Relaxed surfaces of NiMoO4 (P2/c)

Miller indices refer to the conventional cell with roughly a = 4.6 Å, b = 5.7 Å, c = 4.9 Å, beta = 90.8°. A slab's termination, or an adsorbate's site, needn't be the most stable one. Unless it was free, the lattice is the bulk crystal's, which may come from another functional.

A (010) slab (8 Mo, 8 Ni and 32 O atoms), relaxed in r2SCAN:
48
Lattice="4.8551 0 0 0.1417 9.1326 0 0 0 24.5401" pbc="T T F"
O 2.777 1.161 7.287
O 4.576 3.405 7.287
O 2.848 5.727 7.287
O 4.647 7.972 7.287
Ni 1.214 0 7.692
Ni 1.285 4.566 7.692
Mo 3.677 2.283 8.32
Mo 3.748 6.85 8.32
O 0.32 1.242 8.833
O 2.178 3.324 8.833
O 0.391 5.809 8.833
O 2.249 7.89 8.833
O 2.762 1.274 10.044
O 4.592 3.292 10.044
O 2.833 5.841 10.044
O 4.662 7.858 10.044
Mo 1.249 2.283 10.508
Mo 1.32 6.849 10.508
Ni 3.641 0 11.358
Ni 3.712 4.566 11.358
O 0.465 1.098 11.597
O 2.034 3.468 11.597
O 0.536 5.664 11.597
O 2.104 8.035 11.597
O 2.893 1.098 12.943
O 4.461 3.468 12.943
O 2.963 5.664 12.943
O 4.532 8.035 12.943
Ni 1.214 0 13.182
Ni 1.285 4.566 13.182
Mo 3.677 2.283 14.032
Mo 3.747 6.849 14.032
O 0.335 1.274 14.496
O 2.164 3.292 14.496
O 0.405 5.841 14.496
O 2.235 7.858 14.496
O 2.748 1.242 15.707
O 4.606 3.324 15.707
O 2.818 5.809 15.707
O 4.677 7.89 15.707
Mo 1.249 2.283 16.22
Mo 1.32 6.85 16.22
Ni 3.641 0 16.848
Ni 3.712 4.566 16.848
O 0.349 1.161 17.253
O 2.149 3.405 17.253
O 0.42 5.727 17.253
O 2.22 7.972 17.253

A (111) slab (16 Mo, 16 Ni and 64 O atoms), relaxed in r2SCAN:
96
Lattice="7.4592 0 0 -1.0467 11.8044 0 0 0 25.41" pbc="T T F"
O 0.857 1.763 6.97
O 4.064 7.665 6.97
O 6.54 0.009 7.368
O 2.287 5.911 7.368
O -0.323 5.294 7.725
O 2.883 11.196 7.725
O 4.945 2.133 8.179
O 4.489 4.79 8.176
O 0.692 8.036 8.179
O 0.236 10.692 8.176
Mo 0.956 0.729 8.314
Ni 6.114 3.746 8.263
Mo 4.162 6.632 8.314
Ni 1.861 9.648 8.263
Mo 5.216 0.321 8.468
Mo 0.964 6.223 8.468
Ni 3.317 3.263 8.763
Ni 6.524 9.165 8.763
O 2.409 1.504 9.094
O 5.616 7.407 9.093
O 1.717 4.341 9.322
O 4.923 10.243 9.322
O 7.142 1.037 9.582
O 2.889 6.939 9.582
O 6.631 3.721 10.135
O 2.378 9.623 10.134
O 4.626 0.225 10.333
O 0.374 6.127 10.333
O 4.02 3.108 10.609
O -0.233 9.01 10.609
Ni 3.085 1.356 11
Ni 6.291 7.258 11
Mo 1.055 4.31 11.087
O 4.975 5.717 11.145
Mo 4.262 10.213 11.087
O 0.722 11.619 11.145
O 1.371 2.557 11.351
O 4.577 8.459 11.351
Ni 0.119 0.985 11.548
Mo 5.33 3.991 11.477
Ni 3.325 6.887 11.548
Mo 1.077 9.893 11.477
O 2.398 5.123 11.947
O 5.605 11.025 11.947
O 6.007 2.054 12.197
O 1.754 7.956 12.197
O -0.302 4.51 12.408
O 2.905 10.412 12.408
O 3.508 1.393 13.002
O 6.714 7.295 13.002
O 4.658 3.848 13.213
O 0.405 9.751 13.213
O 0.808 0.779 13.463
O 4.014 6.682 13.463
Mo 5.336 1.911 13.933
Ni 3.087 4.918 13.862
Mo 1.083 7.814 13.933
Ni 6.294 10.82 13.862
O 1.835 3.346 14.059
O 5.041 9.248 14.059
O 5.69 0.185 14.265
Mo 2.151 1.592 14.323
O 1.437 6.087 14.265
Mo 5.357 7.494 14.323
Ni 0.121 4.547 14.41
Ni 3.328 10.449 14.41
O 6.645 2.795 14.801
O 2.392 8.697 14.801
O 6.039 5.677 15.077
O 1.786 11.579 15.077
O 4.034 2.182 15.275
O -0.219 8.084 15.275
O 3.524 4.865 15.828
O -0.729 10.767 15.828
O 1.489 1.561 16.088
O 4.695 7.463 16.088
O 0.797 4.398 16.316
O 4.003 10.3 16.316
Ni -0.111 2.639 16.647
Ni 3.095 8.542 16.647
Mo 5.449 5.581 16.942
Mo 1.196 11.484 16.942
Ni 4.551 2.156 17.147
Mo 2.251 5.173 17.096
Ni 0.299 8.059 17.147
Mo 5.457 11.075 17.096
O 6.177 1.112 17.234
O 5.72 3.769 17.231
O 1.924 7.014 17.234
O 1.467 9.671 17.231
O 3.53 0.609 17.685
O 6.736 6.511 17.685
O 4.125 5.893 18.042
O -0.127 11.796 18.042
O 2.349 4.139 18.44
O 5.555 10.042 18.44

A (120) slab (12 Mo, 12 Ni and 48 O atoms), relaxed in r2SCAN:
72
Lattice="4.8551 0 0 0.1417 10.7458 0 0 0 29.1063" pbc="T T F"
O 4.341 0.297 7.103
O 4.443 5.855 7.225
O 1.829 4.118 7.291
Ni 3.689 7.412 8.011
Mo 0.945 5.227 8.195
O 1.987 6.701 8.505
O 3.013 9.126 8.472
Mo 3.664 0.092 8.622
O 2.194 1.082 8.678
Ni 1.402 8.388 9.45
O 4.546 1.636 9.674
O 0.378 4.412 9.722
O 0.541 10.083 9.662
O 4.524 7.244 9.768
Ni 3.711 3.273 10.292
Mo 1.246 0.887 10.618
O 1.996 2.549 10.902
O 2.906 5.128 10.855
O 2.867 10.617 10.882
O 2.207 7.823 11.14
Mo 3.726 6.652 11.306
Ni 1.248 4.271 11.652
O 4.436 3.29 12.132
O 0.431 0.577 12.205
O 0.39 6.06 12.153
O 4.675 8.507 12.151
Ni 3.782 10.276 12.61
Mo 1.327 7.906 13.022
O 2.878 6.747 13.182
O 2.868 1.277 13.375
O 2.108 9.458 13.393
O 2.134 3.953 13.485
Mo 3.662 2.839 13.698
Ni 1.188 0.476 14.123
O 4.588 4.625 14.529
O 4.515 10.192 14.535
O 0.341 2.236 14.578
O 0.556 7.415 14.571
Ni 3.742 6.386 14.984
Mo 1.268 4.023 15.409
O 2.796 2.908 15.622
O 2.062 5.584 15.732
O 2.963 8.15 15.714
O 2.051 0.114 15.925
Mo 3.745 9.702 16.085
Ni 1.289 7.332 16.497
O 4.498 6.285 16.901
O 4.54 0.801 16.954
O 0.494 3.571 16.975
O 0.396 9.101 16.955
Ni 3.682 2.59 17.455
Mo 1.204 0.209 17.801
O 2.864 9.784 17.967
O 2.934 4.313 18.204
O 2.205 6.99 18.225
O 2.023 1.733 18.252
Mo 3.683 5.974 18.488
Ni 1.219 3.588 18.814
O 0.547 10.363 19.339
O 4.552 2.449 19.384
O 0.384 5.225 19.433
O 4.531 7.524 19.445
Ni 3.67 9.218 19.657
O 2.736 5.778 20.428
Mo 1.266 6.769 20.485
O 2.943 0.16 20.602
O 2.058 8.481 20.635
Mo 3.985 1.634 20.912
Ni 1.382 10.195 21.096
O 3.101 2.743 21.816
O 0.487 1.006 21.882
O 0.589 6.564 22.003

A (11-1) slab (16 Mo, 16 Ni and 64 O atoms), relaxed in r2SCAN:
96
Lattice="7.4592 0 0 1.2311 11.6693 0 0 0 26.3864" pbc="T T F"
O 1.585 1.941 7.182
O 5.93 7.775 7.182
O 6.002 0.105 8.104
O 6.469 2.842 8.111
O 2.888 5.94 8.104
O 3.355 8.677 8.111
O 3.885 2.959 8.584
O 8.23 8.793 8.584
O 3.479 0.563 8.728
Mo 5.343 1.626 8.738
Ni 7.397 4.489 8.749
O 7.824 6.398 8.728
Mo 2.229 7.46 8.738
Ni 4.283 10.324 8.749
Mo 2.07 1.936 8.785
Mo 6.415 7.771 8.785
Ni 4.267 4.87 9.131
Ni 1.153 10.705 9.131
O 1.475 3.594 9.46
O 5.82 9.429 9.46
O 0.81 0.861 9.589
O 5.155 6.695 9.589
O 6.038 4.363 10.152
O 2.923 10.197 10.152
O 5.65 1.538 10.484
O 2.536 7.373 10.484
O 3.458 4.909 10.91
O 7.803 10.744 10.911
O 2.841 2.215 11.092
O 7.186 8.05 11.092
Ni 7.367 0.923 11.436
Ni 4.253 6.757 11.436
Mo 2.167 3.825 11.586
O 0.809 5.24 11.593
Mo 6.512 9.66 11.586
O 5.154 11.075 11.593
O 0.329 2.866 11.824
O 4.674 8.7 11.823
Mo 6.458 4.253 11.901
Mo 3.344 10.088 11.901
Ni 4.388 1.325 12.038
Ni 1.274 7.16 12.038
O 1.451 0.079 12.426
O 5.796 5.914 12.426
O 5.147 3.225 12.583
O 2.033 9.06 12.583
O 6.108 0.777 13.047
O 2.994 6.611 13.047
O 2.49 3.812 13.34
O 6.835 9.647 13.34
O 3.451 1.364 13.803
O 7.796 7.199 13.803
O 7.147 4.509 13.961
O 4.033 10.344 13.961
Ni 4.21 3.264 14.349
Ni 1.096 9.098 14.349
Mo 2.14 0.336 14.485
Mo 6.485 6.17 14.485
O 0.81 1.723 14.563
O 5.156 7.558 14.563
Mo 6.431 0.764 14.8
O 4.675 5.183 14.793
Mo 3.317 6.598 14.8
O 1.561 11.018 14.793
Ni 1.231 3.666 14.95
Ni 5.577 9.501 14.951
O 5.757 2.374 15.295
O 2.643 8.208 15.295
O 2.026 5.514 15.476
O 6.371 11.349 15.476
O 2.948 3.05 15.903
O 7.293 8.885 15.903
O 2.561 0.226 16.234
O 6.906 6.061 16.234
O 7.788 3.728 16.798
O 4.674 9.563 16.798
O 7.123 0.995 16.926
O 4.009 6.83 16.926
Ni 1.218 5.553 17.256
Ni 5.563 11.388 17.256
Ni 1.202 0.099 17.637
Mo 6.528 2.653 17.601
Mo 3.255 2.963 17.649
Ni 5.547 5.934 17.637
Mo 3.414 8.487 17.601
Mo 7.6 8.798 17.649
O 5.119 4.026 17.658
O 2.005 9.861 17.658
O 4.713 1.63 17.802
O 1.599 7.465 17.802
O 2.13 1.747 18.275
O 2.596 4.483 18.282
O 6.475 7.582 18.276
O 6.941 10.318 18.282
O 7.013 2.648 19.204
O 3.899 8.483 19.204
